Relaxed point defects in SiB3 (Imma)

Each is one defect in a periodic cell, named by the atoms that it adds and removes. Nearby atoms may have rearranged, and its site needn't be the most stable one. Unless it was free, the lattice is the bulk crystal's, which may come from another functional.

Ni in place of one B atom (B95NiSi32, charge -3), loosely relaxed in r2SCAN:
128
Lattice="8.3634 0 6.2053 -8.3634 0 6.2053 0 -12.5546 0" pbc="T T T"
Si 0.004 -8.248 0.031
B -0.037 -11.681 1.643
B 0.001 -7.202 1.727
B 0.003 -5.393 1.695
B -0.036 -0.913 1.658
B 1.443 -0.063 2.01
B -1.48 -12.544 2.107
B -1.456 -6.283 2.153
B 1.459 -6.277 2.155
Si -1.929 -3.136 2.694
Si 1.92 -3.136 2.689
Si 3.502 -10.857 3.039
B -0.904 -11.172 3.088
Ni 1.168 -10.944 3.051
Si -3.986 -10.621 3.07
B -0.927 -7.672 3.133
B 0.902 -7.629 3.145
B -0.929 -4.85 3.097
B 0.925 -4.844 3.102
Si -4.175 -4.332 3.141
Si 4.185 -4.342 3.131
Si -4.126 -1.956 3.097
Si 4.126 -1.952 3.105
B -0.953 -1.414 3.079
B 0.941 -1.408 3.071
Si -1.864 -9.434 3.501
Si 2.085 -9.111 3.613
B -1.47 -6.245 4.076
B 1.455 -6.226 4.099
B 1.444 -0.071 4.13
B -1.468 -0.015 4.066
B -0.015 -11.7 4.535
B -0.016 -7.122 4.547
B -0.011 -5.318 4.51
B -0.022 -0.955 4.481
B -4.167 -11.707 4.753
B 4.11 -11.713 4.759
B -4.187 -7.166 4.804
B 4.209 -7.141 4.797
B -4.182 -5.356 4.839
B 4.193 -5.343 4.837
B -4.157 -0.96 4.782
B 4.154 -0.956 4.817
B -5.637 -0.06 5.176
B -2.717 -0.035 5.239
B 5.61 -0.022 5.198
B -5.639 -6.269 5.269
B -2.724 -6.269 5.256
B 2.736 -6.256 5.266
B 5.66 -6.247 5.264
B 2.69 -0.072 5.295
Si -6.131 -9.44 5.806
Si -2.241 -9.438 5.805
Si 6.109 -9.414 5.754
Si 2.269 -9.375 5.891
B -5.126 -11.189 6.132
B 5.085 -11.147 6.141
B -3.279 -11.16 6.187
B 3.236 -11.157 6.186
Si -0.027 -10.649 6.203
Si 8.333 -10.649 6.206
Si 0.032 -8.246 6.229
B -5.106 -7.714 6.217
B -3.254 -7.712 6.201
B 3.293 -7.677 6.241
B 5.125 -7.681 6.21
B -5.104 -4.887 6.25
B -3.249 -4.887 6.245
B 3.265 -4.864 6.244
B 5.122 -4.858 6.239
Si -0.002 -4.324 6.215
Si 8.318 -1.951 6.174
Si -0.024 -1.942 6.175
B -5.099 -1.468 6.153
B -3.243 -1.436 6.202
B 3.252 -1.439 6.244
B 5.108 -1.419 6.206
Si -6.116 -3.165 6.593
Si -2.247 -3.161 6.614
Si 2.243 -3.152 6.625
Si 6.119 -3.141 6.597
B 5.635 -12.54 7.133
B -5.67 -0.064 7.057
B -2.748 -12.546 7.171
B 2.719 -12.549 7.189
B -5.634 -6.316 7.199
B -2.711 -6.323 7.188
B 2.745 -6.29 7.201
B 5.661 -6.284 7.187
B -4.249 -11.667 7.558
B 4.189 -11.62 7.577
B -4.171 -7.247 7.64
B 4.21 -7.197 7.634
B -4.17 -5.436 7.649
B 4.202 -5.398 7.647
B -4.207 -0.907 7.581
B 4.19 -0.877 7.616
B -0.01 -11.619 7.912
B 0.024 -7.217 7.937
B 0.016 -5.414 7.905
B -0.019 -0.869 7.876
B -1.484 -12.527 8.338
B 1.449 -12.539 8.34
B -1.443 -6.312 8.362
B 1.481 -6.295 8.369
Si -1.944 -3.143 8.916
Si 1.934 -3.135 8.921
B -0.953 -11.111 9.306
B 0.923 -11.135 9.306
Si -4.072 -8.313 9.334
Si 4.125 -8.251 9.313
B -0.919 -4.867 9.301
B 0.942 -4.862 9.308
B -0.948 -1.41 9.28
B 0.905 -1.419 9.278
B -0.885 -7.703 9.356
B 0.939 -7.684 9.353
Si -1.954 -9.364 9.648
Si 1.939 -9.404 9.688
B -1.483 -0.008 10.245
B 1.449 -0.029 10.242
B -1.446 -6.257 10.288
B 1.475 -6.25 10.295
B -0.008 -11.677 10.694
B 0.011 -5.341 10.711
B -0.019 -0.927 10.683
B 0.018 -7.137 10.753
Si 0.015 -4.327 12.398

Ni in place of one B atom (B95NiSi32, charge -2, atomic moments summing to 0.7 μB), loosely relaxed in r2SCAN:
128
Lattice="8.3634 0 6.2053 -8.3634 0 6.2053 0 -12.5546 0" pbc="T T T"
Si -0.007 -10.629 0.011
Si -0.004 -8.235 0.03
B -0.048 -11.695 1.655
B 0.001 -7.199 1.727
B 0.003 -5.392 1.694
B -0.045 -0.923 1.657
B 1.443 -0.09 2.013
B -1.492 -12.547 2.121
B -1.457 -6.282 2.154
B 1.46 -6.275 2.154
Si -1.932 -3.136 2.692
Si 1.924 -3.14 2.686
Ni 1.178 -10.926 2.99
B -0.934 -11.159 3.084
Si 3.569 -10.814 3.051
Si -4.039 -10.613 3.069
B -0.927 -7.671 3.134
B 0.903 -7.628 3.145
B -0.929 -4.849 3.096
B 0.926 -4.843 3.099
Si -4.182 -4.327 3.138
Si 4.191 -4.339 3.129
Si -4.133 -1.953 3.097
Si 4.137 -1.952 3.103
B -0.952 -1.417 3.083
B 0.929 -1.424 3.062
Si -1.891 -9.421 3.494
Si 2.107 -9.092 3.63
B -1.468 -6.24 4.078
B 1.456 -6.221 4.096
B 1.465 -0.069 4.074
B -1.465 -0.013 4.057
B 0.003 -11.671 4.495
B -0.013 -7.117 4.547
B -0.009 -5.314 4.509
B -0.004 -0.936 4.472
B -4.163 -11.7 4.756
B 4.124 -11.706 4.762
B -4.183 -7.157 4.804
B 4.211 -7.139 4.797
B -4.18 -5.349 4.836
B 4.196 -5.34 4.834
B -4.15 -0.953 4.782
B 4.159 -0.95 4.812
B -5.631 -0.056 5.177
B -2.708 -0.027 5.242
B 5.617 -0.018 5.206
B -5.636 -6.264 5.266
B -2.721 -6.26 5.254
B 2.736 -6.25 5.26
B 5.662 -6.245 5.264
B 2.695 -0.061 5.273
Si -6.12 -9.432 5.801
Si -2.248 -9.427 5.803
Si 6.111 -9.412 5.764
Si 2.27 -9.381 5.893
B -5.123 -11.182 6.136
B 5.087 -11.142 6.147
B -3.274 -11.153 6.188
B 3.236 -11.159 6.184
Si -0.001 -10.629 6.196
Si 0.005 -8.229 6.236
B -5.103 -7.707 6.215
B -3.25 -7.698 6.202
B 3.287 -7.668 6.233
B 5.124 -7.68 6.21
B -5.103 -4.882 6.246
B -3.248 -4.876 6.241
B 3.268 -4.859 6.239
B 5.122 -4.855 6.238
Si 0.003 -4.314 6.21
Si -0.017 -1.926 6.172
B -5.092 -1.463 6.153
B -3.24 -1.427 6.205
B 3.247 -1.433 6.233
B 5.105 -1.417 6.204
Si -6.112 -3.159 6.59
Si -2.242 -3.151 6.613
Si 2.245 -3.148 6.621
Si 6.115 -3.139 6.607
B 5.631 -12.539 7.136
B -5.67 -0.059 7.058
B -2.745 -12.537 7.175
B 2.714 -12.547 7.179
B -5.633 -6.311 7.198
B -2.709 -6.312 7.187
B 2.742 -6.282 7.196
B 5.659 -6.283 7.188
B -4.246 -11.658 7.561
B 4.183 -11.621 7.576
B -4.168 -7.237 7.635
B 4.205 -7.193 7.629
B -4.17 -5.426 7.646
B 4.2 -5.393 7.645
B -4.205 -0.9 7.585
B 4.183 -0.876 7.613
B -0.011 -11.612 7.91
B 0.022 -7.208 7.938
B 0.015 -5.404 7.904
B -0.018 -0.86 7.875
B -1.481 -12.518 8.341
B 1.449 -12.534 8.337
B -1.443 -6.303 8.363
B 1.481 -6.288 8.364
Si -1.937 -3.137 8.913
Si 1.935 -3.13 8.915
B -0.947 -11.107 9.311
B 0.924 -11.129 9.308
Si -4.052 -8.3 9.328
Si 4.144 -8.24 9.312
B 0.946 -7.677 9.348
B -0.918 -4.861 9.303
B 0.943 -4.855 9.307
B -0.943 -1.404 9.28
B 0.909 -1.413 9.275
B -0.882 -7.697 9.356
Si -1.937 -9.361 9.661
Si 1.94 -9.403 9.69
B 1.456 -0.026 10.24
B -1.443 -6.253 10.288
B 1.479 -6.244 10.291
B -1.477 -0.003 10.251
B -0.001 -11.677 10.704
B 0.015 -5.337 10.71
B -0.012 -0.925 10.683
B 0.024 -7.132 10.75
Si 0.011 -4.328 12.397
Si -0.04 -1.956 12.374

Ni in place of one B atom (B95NiSi32, atomic moments summing to 0.7 μB), loosely relaxed in r2SCAN:
128
Lattice="8.3634 0 6.2053 -8.3634 0 6.2053 0 -12.5546 0" pbc="T T T"
Si 0.022 -10.581 0.032
Si -0.01 -8.207 0.018
B -0.083 -11.682 1.704
B -0.002 -7.199 1.715
B 0 -5.396 1.687
B -0.046 -0.911 1.675
B -1.459 -6.288 2.15
B 1.462 -6.281 2.138
B 1.444 -0.076 2.073
B -1.518 -0.017 2.144
Si -1.942 -3.151 2.7
Si 1.928 -3.15 2.69
B -1.029 -11.171 3.102
Ni 1.09 -10.867 3.055
Si 3.731 -10.737 3.062
Si -4.135 -10.609 3.075
B -0.929 -7.685 3.123
B 0.898 -7.655 3.12
B -0.926 -4.858 3.091
B 0.928 -4.855 3.09
Si -4.184 -4.329 3.128
Si 4.202 -4.335 3.122
Si 4.151 -1.952 3.107
Si -4.171 -1.95 3.104
B -0.957 -1.44 3.086
B 0.908 -1.443 3.068
Si -1.94 -9.408 3.501
Si 2.224 -9.05 3.588
B -1.508 -0.047 4.045
B -1.464 -6.247 4.07
B 1.464 -6.237 4.079
B 1.458 -0.076 4.054
B -0.065 -11.684 4.491
B -0.007 -7.132 4.531
B -0.003 -5.329 4.499
B -0.017 -0.934 4.471
B -4.177 -11.695 4.769
B 4.139 -11.695 4.769
B -4.179 -7.148 4.797
B 4.221 -7.131 4.793
B -4.177 -5.342 4.825
B 4.203 -5.333 4.824
B -4.176 -0.948 4.798
B 4.153 -0.941 4.806
B -2.716 -6.253 5.243
B 2.739 -6.248 5.244
B -5.646 -0.04 5.201
B 5.618 -0.018 5.215
B -5.634 -6.254 5.256
B 5.671 -6.241 5.26
B -2.728 -0.033 5.257
B 2.693 -0.031 5.265
Si -6.107 -9.42 5.802
Si -2.26 -9.419 5.81
Si 6.11 -9.413 5.78
Si 2.267 -9.397 5.882
B -5.125 -11.163 6.155
B 3.24 -11.151 6.187
B -3.274 -11.146 6.192
B 5.091 -11.138 6.158
Si -0.004 -10.601 6.195
Si -0.004 -8.213 6.227
B -5.1 -7.695 6.207
B -3.246 -7.685 6.194
B 3.281 -7.662 6.209
B 5.127 -7.679 6.204
B -5.1 -4.871 6.234
B -3.244 -4.864 6.227
B 3.267 -4.855 6.225
B 5.123 -4.853 6.232
Si 0.004 -4.32 6.195
Si -0.011 -1.928 6.184
B -5.116 -1.442 6.183
B -3.263 -1.423 6.219
B 3.235 -1.422 6.224
B 5.091 -1.418 6.203
Si -6.117 -3.152 6.595
Si -2.248 -3.139 6.606
Si 2.244 -3.142 6.606
Si 6.113 -3.133 6.602
B 5.625 -12.543 7.13
B -5.673 -0.017 7.096
B -2.746 -12.534 7.178
B 2.708 -12.539 7.176
B -5.631 -6.302 7.187
B -2.703 -6.297 7.173
B 2.737 -6.278 7.179
B 5.656 -6.284 7.184
B -4.232 -11.643 7.572
B 4.179 -11.62 7.582
B -4.16 -7.217 7.616
B 4.196 -7.194 7.613
B -4.167 -5.412 7.634
B 4.195 -5.39 7.634
B -4.212 -0.885 7.606
B 4.172 -0.875 7.615
B -0.013 -11.613 7.909
B 0.023 -7.201 7.93
B 0.016 -5.395 7.895
B -0.015 -0.854 7.882
B -1.482 -12.517 8.344
B 1.451 -12.528 8.343
B -1.442 -6.295 8.353
B 1.483 -6.28 8.35
Si -1.93 -3.131 8.909
Si 1.931 -3.124 8.91
B -0.944 -11.109 9.316
B 0.917 -11.123 9.315
Si -3.992 -8.248 9.308
Si 4.155 -8.222 9.302
B -0.878 -7.689 9.345
B 0.955 -7.666 9.335
B -0.916 -4.856 9.296
B 0.946 -4.849 9.298
B -0.941 -1.402 9.285
B 0.912 -1.407 9.28
Si -1.907 -9.367 9.682
Si 1.933 -9.404 9.7
B -1.44 -6.248 10.281
B 1.485 -6.237 10.281
B -1.478 -0.003 10.259
B 1.455 -0.019 10.251
B -0.006 -11.683 10.723
B 0.03 -7.124 10.736
B 0.018 -5.328 10.701
B -0.011 -0.922 10.688
Si 0.006 -4.329 12.395
Si -0.027 -1.951 12.377

Ni in place of one B atom (B95NiSi32, charge +2, atomic moments summing to 0.6 μB), loosely relaxed in r2SCAN:
128
Lattice="8.3634 0 6.2053 -8.3634 0 6.2053 0 -12.5546 0" pbc="T T T"
Si 0.009 -10.602 0.009
Si -0.005 -8.225 0.028
B 0.004 -0.894 1.634
B 0.002 -11.651 1.688
B 0.002 -7.231 1.727
B 0.003 -5.426 1.687
B -1.464 -6.314 2.142
B 1.468 -6.315 2.144
B -1.459 -0.019 2.103
B 1.462 -0.019 2.106
Si -1.953 -3.182 2.65
Si 1.957 -3.182 2.65
B -0.924 -1.49 3.005
B 0.928 -1.489 3.007
B -0.942 -11.166 3.07
B 0.945 -11.167 3.072
Si -4.144 -10.601 3.091
Si 4.153 -10.6 3.091
B -0.923 -7.701 3.138
B 0.924 -7.7 3.14
B -0.929 -4.872 3.075
B 0.933 -4.871 3.078
Si -4.184 -4.343 3.124
Si 4.193 -4.343 3.123
Si -4.175 -1.958 3.114
Si 4.169 -1.958 3.114
Si -1.895 -9.436 3.53
Si 1.895 -9.437 3.534
B -1.483 -0.13 3.978
B 1.485 -0.128 3.983
B -1.468 -6.248 4.064
B 1.468 -6.25 4.066
B -0.001 -1.113 4.419
B -0.001 -7.104 4.512
B 0.001 -5.323 4.486
B -4.132 -11.678 4.785
Ni -0.003 -11.674 4.82
B 4.136 -11.678 4.786
B -4.173 -7.153 4.792
B 4.173 -7.155 4.792
B -4.179 -5.35 4.819
B 4.18 -5.349 4.819
B -4.129 -0.939 4.806
B 4.132 -0.938 4.806
B -2.714 -6.253 5.243
B 2.715 -6.253 5.246
B 5.641 -6.266 5.249
B -5.608 -0.025 5.223
B 5.611 -0.026 5.224
B -5.638 -6.266 5.251
B -2.664 -0.013 5.295
B 2.667 -0.013 5.296
Si -6.102 -9.422 5.808
Si -2.247 -9.418 5.845
Si 2.252 -9.417 5.844
Si 6.106 -9.424 5.812
B -5.092 -11.145 6.184
B -3.245 -11.134 6.214
B 3.249 -11.135 6.213
B 5.095 -11.144 6.186
B -5.102 -7.698 6.198
B -3.242 -7.681 6.193
B 3.246 -7.681 6.196
B 5.104 -7.697 6.197
B -5.103 -4.875 6.22
B -3.253 -4.863 6.224
B 3.258 -4.865 6.227
B 5.106 -4.876 6.22
Si -8.355 -4.347 6.201
Si 0.007 -4.345 6.203
Si -0.004 -1.978 6.198
B -5.079 -1.423 6.209
B -3.227 -1.42 6.238
B 3.23 -1.422 6.236
B 5.081 -1.423 6.209
Si -0.009 -8.008 6.26
Si 0.008 -10.242 6.534
Si -6.097 -3.147 6.562
Si -2.246 -3.15 6.619
Si 2.247 -3.149 6.618
Si 6.104 -3.146 6.557
B -5.624 -12.545 7.149
B 5.627 -12.548 7.148
B -2.71 -12.534 7.185
B 2.712 -12.533 7.184
B -5.639 -6.306 7.177
B -2.712 -6.29 7.181
B 2.716 -6.288 7.183
B 5.644 -6.307 7.175
B -4.182 -11.626 7.603
B 4.184 -11.628 7.603
B -4.172 -7.213 7.6
B 4.177 -7.215 7.6
B -4.18 -5.409 7.628
B 4.185 -5.409 7.63
B -4.173 -0.877 7.627
B 4.173 -0.878 7.627
B 0.002 -11.649 7.943
B 0.003 -5.369 7.927
B 0 -0.866 7.875
B 0.002 -7.141 7.971
B -1.465 -12.531 8.354
B 1.467 -12.533 8.353
B -1.468 -6.267 8.372
B 1.472 -6.27 8.374
Si -1.936 -3.131 8.925
Si 1.937 -3.132 8.925
B -0.938 -11.13 9.334
B 0.942 -11.13 9.331
Si -4.165 -8.218 9.297
Si 4.162 -8.219 9.296
B -0.928 -7.674 9.341
B 0.932 -7.674 9.343
B -0.93 -4.845 9.328
B 0.932 -4.844 9.329
B -0.928 -1.411 9.284
B 0.929 -1.411 9.282
Si -1.931 -9.406 9.721
Si 1.934 -9.407 9.723
B 1.467 -6.252 10.294
B -1.465 -6.249 10.292
B -1.475 -0.024 10.267
B 1.479 -0.027 10.266
B 0.004 -11.686 10.73
B -0.001 -7.144 10.746
B 0.001 -5.342 10.72
B 0.001 -0.928 10.683
Si 0.002 -1.967 12.36

Fe in place of one Si atom (B96FeSi31, charge -2, atomic moments summing to 2.3 μB), loosely relaxed in r2SCAN:
128
Lattice="8.3634 0 6.2053 -8.3634 0 6.2053 0 -12.5546 0" pbc="T T T"
Si -0.005 -8.196 0.031
B -0.001 -11.684 1.657
B -0.001 -7.181 1.711
B 0.002 -5.395 1.69
B -0.003 -0.893 1.673
B -1.47 -12.545 2.119
B 1.467 -12.546 2.118
B -1.468 -6.288 2.142
B 1.466 -6.291 2.144
Si -1.948 -3.138 2.703
Si 1.946 -3.139 2.704
B -0.924 -11.136 3.069
B 0.926 -11.14 3.067
B -0.931 -7.676 3.116
B 0.921 -7.681 3.119
B -0.93 -4.851 3.086
B 0.932 -4.855 3.089
Si -4.174 -4.338 3.115
Si 4.198 -4.338 3.114
Si 4.174 -1.942 3.112
B -0.937 -1.419 3.078
B 0.929 -1.423 3.076
Si -1.932 -9.413 3.468
Si 1.929 -9.414 3.472
B -1.465 -0.017 4.042
B 1.464 -0.019 4.041
B -1.464 -6.246 4.063
B 1.459 -6.248 4.066
B 0.001 -11.676 4.49
B -0.004 -7.137 4.524
B -0.002 -5.331 4.492
B -0.002 -0.926 4.473
B -4.177 -11.689 4.784
B 4.178 -11.689 4.784
B -4.176 -7.141 4.781
B 4.169 -7.14 4.78
B -4.179 -5.339 4.817
B 4.175 -5.339 4.816
B -4.175 -0.937 4.813
B 4.173 -0.937 4.813
B -5.641 -6.257 5.247
B -2.714 -6.25 5.24
B 5.637 -6.258 5.243
B 2.711 -6.249 5.241
B -2.712 -0.023 5.232
B 2.71 -0.022 5.232
B -5.638 -0.022 5.251
B 5.637 -0.024 5.252
Si -2.243 -9.42 5.79
Si 2.241 -9.417 5.787
Si -6.144 -9.414 5.903
Si 6.14 -9.416 5.905
B -5.095 -11.123 6.187
B -3.244 -11.147 6.181
B 3.245 -11.143 6.178
B 5.096 -11.127 6.189
Si 0.014 -10.609 6.213
Si -0.016 -8.222 6.223
B -5.101 -7.706 6.176
B -3.245 -7.689 6.176
B 3.241 -7.686 6.177
B 5.094 -7.709 6.174
B -5.103 -4.863 6.227
B -3.245 -4.865 6.221
B 3.246 -4.861 6.222
B 5.104 -4.867 6.224
Si 0.009 -4.334 6.194
Si -0.013 -1.926 6.184
B -5.1 -1.416 6.221
B -3.24 -1.416 6.217
B 3.234 -1.412 6.216
B 5.094 -1.42 6.223
Si -6.111 -3.139 6.602
Si -2.238 -3.141 6.594
Si 2.235 -3.139 6.594
Si 6.109 -3.141 6.602
B -5.632 -12.534 7.157
B -2.708 -12.534 7.161
B 2.704 -12.532 7.159
B 5.63 -12.536 7.157
B -5.637 -6.304 7.166
B -2.71 -6.303 7.163
B 2.71 -6.301 7.165
B 5.636 -6.305 7.165
B -4.17 -11.621 7.591
B 4.168 -11.621 7.59
B -4.172 -7.218 7.586
B 4.171 -7.217 7.586
B -4.172 -5.412 7.623
B 4.174 -5.411 7.622
B -4.17 -0.871 7.619
B 4.164 -0.872 7.619
B -0.001 -11.613 7.934
B 0 -7.227 7.935
B 0.001 -5.417 7.891
B -0.003 -0.863 7.892
B -1.463 -12.532 8.352
B 1.46 -12.535 8.351
B -1.463 -6.307 8.351
B 1.462 -6.309 8.352
Si -1.939 -3.144 8.894
Si 1.937 -3.146 8.895
Si -4.142 -10.607 9.295
Si 4.172 -10.608 9.294
Si -4.188 -8.223 9.29
Si 4.155 -8.224 9.292
B -0.929 -4.861 9.283
B 0.931 -4.865 9.285
Si 4.159 -1.942 9.317
B -0.936 -1.425 9.282
B 0.929 -1.429 9.281
B 0.925 -11.153 9.359
B -0.921 -11.148 9.362
B -0.93 -7.69 9.352
B 0.924 -7.694 9.353
Si -1.913 -9.422 9.788
Si 1.912 -9.424 9.786
B -1.467 -6.247 10.273
B 1.463 -6.249 10.275
B -1.465 -0.042 10.281
B 1.465 -0.044 10.28
B -0.001 -5.328 10.692
B -0.001 -0.971 10.689
B 0.001 -11.76 10.76
B -0.003 -7.117 10.753
Fe -0.004 -10.472 12.395
Si 0.017 -4.34 12.397
Si -0.018 -1.961 12.391

Fe in place of one Si atom (B96FeSi31, atomic moments summing to 2.1 μB), loosely relaxed in r2SCAN:
128
Lattice="8.3634 0 6.2053 -8.3634 0 6.2053 0 -12.5546 0" pbc="T T T"
Si -0.01 -8.232 0.025
B 0.002 -11.649 1.738
B -0.001 -7.207 1.717
B -0.001 -5.406 1.684
B 0 -0.87 1.661
B -1.471 -12.526 2.121
B 1.472 -12.528 2.12
B -1.467 -6.297 2.136
B 1.464 -6.298 2.139
Si -1.94 -3.136 2.696
Si 1.938 -3.138 2.697
B -0.933 -11.126 3.106
B 0.936 -11.125 3.104
B -0.929 -7.683 3.122
B 0.925 -7.682 3.125
B -0.932 -4.86 3.083
B 0.927 -4.859 3.085
Si -4.182 -4.337 3.119
Si 4.187 -4.337 3.119
Si -4.191 -1.948 3.114
Si 4.18 -1.948 3.114
B -0.932 -1.41 3.071
B 0.933 -1.409 3.07
Si -1.938 -9.405 3.495
Si 1.937 -9.405 3.497
B -1.465 -6.25 4.068
B 1.458 -6.249 4.07
B -1.464 -0.016 4.057
B 1.467 -0.018 4.055
B 0.002 -11.676 4.51
B -0.004 -7.139 4.527
B -0.004 -5.335 4.491
B 0.001 -0.922 4.471
B -4.173 -11.687 4.78
B 4.177 -11.686 4.78
B -4.18 -7.15 4.786
B 4.17 -7.146 4.784
B -4.184 -5.346 4.818
B 4.176 -5.344 4.817
B -4.176 -0.936 4.811
B 4.18 -0.935 4.811
B -5.644 -6.264 5.248
B -2.718 -6.256 5.24
B 2.711 -6.252 5.241
B 5.637 -6.263 5.244
B -5.636 -0.018 5.244
B -2.714 -0.025 5.235
B 2.717 -0.024 5.233
B 5.638 -0.017 5.248
Si -2.244 -9.418 5.802
Si 2.242 -9.416 5.802
Si -6.138 -9.433 5.882
Si 6.127 -9.423 5.883
B -5.089 -11.13 6.182
B -3.246 -11.145 6.183
B 3.246 -11.145 6.181
B 5.089 -11.127 6.186
Si 0.005 -10.599 6.213
Fe 8.344 -10.533 6.199
Si -0.007 -8.218 6.225
B -5.101 -7.71 6.187
B -3.249 -7.691 6.185
B 3.243 -7.689 6.186
B 5.09 -7.705 6.182
B -5.108 -4.871 6.225
B -3.252 -4.867 6.221
B 3.247 -4.865 6.222
B 5.105 -4.868 6.222
Si 0.002 -4.334 6.193
Si -0.001 -1.936 6.179
B -5.103 -1.415 6.218
B -3.247 -1.416 6.218
B 3.248 -1.416 6.216
B 5.103 -1.413 6.22
Si -6.111 -3.14 6.598
Si -2.246 -3.142 6.599
Si 2.243 -3.14 6.597
Si 6.11 -3.141 6.596
B -5.632 -12.53 7.156
B -2.715 -12.537 7.162
B 2.713 -12.535 7.16
B 5.631 -12.53 7.159
B -5.639 -6.306 7.17
B -2.714 -6.302 7.169
B 2.711 -6.298 7.171
B 5.636 -6.306 7.167
B -4.173 -11.619 7.591
B 4.171 -11.619 7.591
B -4.174 -7.218 7.592
B 4.171 -7.215 7.591
B -4.177 -5.412 7.626
B 4.176 -5.41 7.625
B -4.176 -0.872 7.621
B 4.173 -0.871 7.621
B -0.001 -11.614 7.913
B -0.001 -7.222 7.931
B 0 -5.414 7.893
B -0.001 -0.862 7.885
B -1.464 -12.533 8.337
B 1.463 -12.535 8.335
B -1.464 -6.303 8.349
B 1.461 -6.304 8.351
Si -1.937 -3.143 8.902
Si 1.936 -3.145 8.902
B -0.93 -11.135 9.324
B 0.933 -11.136 9.321
Si -4.165 -10.605 9.292
Si 4.173 -10.605 9.293
Si -4.18 -8.223 9.293
Si 4.166 -8.224 9.292
B -0.929 -7.692 9.343
B 0.925 -7.692 9.345
B -0.93 -4.865 9.292
B 0.927 -4.865 9.294
B -0.932 -1.42 9.285
B 0.932 -1.42 9.283
Si -1.924 -9.417 9.758
Si 1.921 -9.419 9.759
B -1.467 -6.255 10.279
B 1.46 -6.256 10.281
B -1.466 -0.026 10.275
B 1.471 -0.029 10.27
B 0.004 -11.74 10.67
B -0.003 -7.136 10.745
B -0.003 -5.337 10.697
B 0.002 -0.955 10.691
Si 0.004 -4.339 12.395
Si -0.004 -1.961 12.387

Fe in place of one Si atom (B96FeSi31, charge +2, atomic moments summing to 2.3 μB), relaxed in r2SCAN:
128
Lattice="8.3634 0 6.2053 -8.3634 0 6.2053 0 -12.5546 0" pbc="T T T"
B -0.017 -11.614 1.696
B -0.017 -7.217 1.697
B 0.008 -5.408 1.673
B 0.007 -0.87 1.671
B -1.471 -12.545 2.13
B 1.469 -12.519 2.126
B -1.47 -6.288 2.131
B 1.469 -6.313 2.129
Si -1.922 -3.142 2.688
Si 1.949 -3.14 2.701
B 0.85 -11.188 3.114
B -0.957 -11.145 3.111
B -0.956 -7.69 3.111
B 0.85 -7.643 3.118
B -0.906 -4.87 3.083
B 0.943 -4.872 3.083
Si -4.193 -4.334 3.119
Si 4.195 -4.331 3.114
Si -4.192 -1.95 3.118
Si 4.184 -1.946 3.114
B -0.904 -1.406 3.079
B 0.944 -1.404 3.079
Si -1.959 -9.416 3.485
Fe 1.913 -9.418 3.532
B 1.469 -6.271 4.072
B -1.474 -6.248 4.064
B -1.473 -0.03 4.063
B 1.471 -0.005 4.067
B -0.014 -11.674 4.524
B -0.016 -7.156 4.527
B 0.006 -5.344 4.494
B 0.008 -0.935 4.491
B -4.178 -11.686 4.781
B 4.186 -11.68 4.785
B 4.187 -7.151 4.783
B -4.182 -7.147 4.782
B -4.187 -5.343 4.814
B 4.18 -5.343 4.808
B -4.185 -0.937 4.812
B 4.181 -0.934 4.807
B -5.646 -6.26 5.241
B -2.723 -6.252 5.238
B 2.722 -6.259 5.243
B 5.65 -6.255 5.238
B -5.644 -0.016 5.238
B -2.721 -0.028 5.237
B 2.723 -0.018 5.241
B 5.65 -0.023 5.238
Si -6.112 -9.416 5.804
Si -2.267 -9.417 5.795
Si 6.116 -9.417 5.823
Si 2.242 -9.417 5.983
B 3.264 -11.153 6.185
B -5.104 -11.137 6.181
B -3.248 -11.148 6.185
B 5.117 -11.143 6.189
Si -8.355 -10.606 6.206
Si -0.042 -10.611 6.222
Si -0.055 -8.221 6.221
Si 8.359 -8.225 6.207
B -5.107 -7.697 6.185
B -3.25 -7.685 6.184
B 3.265 -7.68 6.184
B 5.117 -7.688 6.187
B -5.113 -4.867 6.222
B -3.257 -4.86 6.219
B 3.254 -4.862 6.215
B 5.109 -4.86 6.213
Si 0.011 -4.33 6.187
Si 0 -1.95 6.186
B -5.114 -1.412 6.219
B -3.258 -1.416 6.22
B 3.252 -1.417 6.213
B 5.108 -1.417 6.213
Si -6.113 -3.138 6.601
Si -2.252 -3.139 6.597
Si 2.248 -3.139 6.597
Si 6.122 -3.139 6.587
B -5.641 -12.524 7.162
B -2.716 -12.54 7.165
B 2.719 -12.541 7.164
B 5.642 -12.541 7.161
B -5.64 -6.308 7.165
B -2.716 -6.295 7.163
B 2.719 -6.293 7.164
B 5.644 -6.293 7.161
B -4.177 -11.617 7.589
B 4.185 -11.625 7.594
B -4.176 -7.215 7.59
B 4.187 -7.209 7.593
B -4.182 -5.409 7.624
B 4.183 -5.4 7.622
B -4.185 -0.869 7.625
B 4.18 -0.878 7.62
B 0.005 -11.631 7.915
B 0.005 -7.202 7.916
B 0.006 -5.402 7.883
B 0.004 -0.877 7.882
B -1.461 -12.543 8.337
B 1.467 -12.538 8.336
B -1.462 -6.289 8.336
B 1.469 -6.296 8.338
Si -1.931 -3.138 8.905
Si 1.936 -3.14 8.901
B -0.922 -11.156 9.315
B 0.934 -11.144 9.316
Si -4.099 -10.609 9.292
Si 4.173 -10.616 9.288
Si -4.095 -8.217 9.295
Si 4.162 -8.217 9.288
B -0.924 -7.679 9.314
B 0.935 -7.686 9.318
B -0.925 -4.861 9.287
B 0.931 -4.863 9.29
B -0.923 -1.419 9.288
B 0.932 -1.413 9.288
Si -1.892 -9.417 9.727
Si 1.934 -9.417 9.698
B -1.462 -6.251 10.268
B 1.467 -6.259 10.269
B -1.46 -0.026 10.269
B 1.467 -0.02 10.267
B 0.003 -11.687 10.721
B -0.001 -7.146 10.722
B 0.003 -5.341 10.692
B 0.005 -0.936 10.692
Si 0.018 -4.33 12.386
Si 0.01 -1.948 12.384
